Relaxed surfaces of AlTaO4 (I41md)

Miller indices refer to the conventional cell with roughly a = 6.5 Å, c = 5.9 Å. A slab's termination, or an adsorbate's site, needn't be the most stable one. Unless it was free, the lattice is the bulk crystal's, which may come from another functional.

A (100) slab (8 Al, 32 O and 8 Ta atoms), relaxed in r2SCAN:
48
Lattice="5.9143 0 0 0 6.4675 0 0 0 27.1839" pbc="T T F"
O 1.412 0 7.42
O 4.489 0 7.355
Ta 2.976 0 8.371
Al 5.89 0 8.571
O 0.023 2.004 8.636
O 2.895 2.045 8.581
O 2.895 4.422 8.581
O 0.023 4.464 8.636
Ta 4.476 3.234 8.937
Al 1.461 3.234 8.956
O 1.401 0 9.923
O 4.438 0 9.914
O 1.498 3.234 10.769
O 4.383 3.234 10.765
Ta 1.558 0 11.787
Al 4.455 0 11.754
O 5.872 1.27 11.942
O 5.872 5.197 11.942
O 2.985 1.292 11.953
Al 2.959 3.234 12.047
O 2.985 5.175 11.953
Ta 0.087 3.234 12.205
O 1.557 3.234 13.348
O 4.379 3.234 13.263
O 4.514 0 13.836
O 1.422 0 13.92
Ta 3.044 0 14.979
Al 0.001 0 15.137
O 0.028 1.941 15.23
O 2.914 1.963 15.242
O 0.028 4.526 15.23
O 2.914 4.504 15.242
Al 1.498 3.234 15.43
Ta 4.515 3.234 15.396
O 1.426 0 16.419
O 4.455 0 16.414
O 1.481 3.234 17.27
O 4.358 3.234 17.26
Ta 1.518 0 18.247
Al 4.418 0 18.228
O 2.98 1.23 18.548
O 2.98 5.237 18.548
O 5.852 1.188 18.602
Al 2.933 3.234 18.613
O 5.852 5.279 18.602
Ta 0.019 3.234 18.813
O 1.531 3.234 19.829
O 4.369 3.234 19.764

A (110) slab (6 Al, 24 O and 6 Ta atoms), relaxed in r2SCAN:
36
Lattice="5.446 0 0 -2.2346 4.9664 0 0 0 28.1592" pbc="T T F"
O 4.098 0.792 7.43
O 0.189 3.47 7.403
Ta -0.981 2.359 8.321
Al 0.569 4.935 8.468
O 2.683 1.781 9.187
O -1.103 4.345 9.204
O 0.079 1.777 9.757
O 1.621 4.205 9.792
Al 1.651 2.441 10.592
Ta 3.231 4.841 10.682
O 1.608 0.793 11.512
O 3.194 3.168 11.564
O 0.467 3.181 12.018
O 4.335 0.799 12.065
Ta 0.504 4.867 12.919
Al -1.085 2.446 12.958
O 2.833 1.752 13.828
O -1.067 4.195 13.829
O 0.051 1.712 14.33
O 1.715 4.236 14.332
Ta 1.621 2.384 15.241
Al -2.202 4.929 15.201
O 1.584 0.698 16.142
O 3.218 3.282 16.094
O 4.311 0.684 16.595
O 0.491 3.276 16.648
Ta 4.348 2.358 17.478
Al 0.534 4.925 17.568
O 2.739 1.722 18.368
O -1.039 4.26 18.402
O 0.014 1.862 18.955
O 1.566 4.265 18.973
Al 1.686 2.451 19.691
Ta -2.098 4.842 19.838
O 2.98 3.275 20.73
O 1.307 0.986 20.756
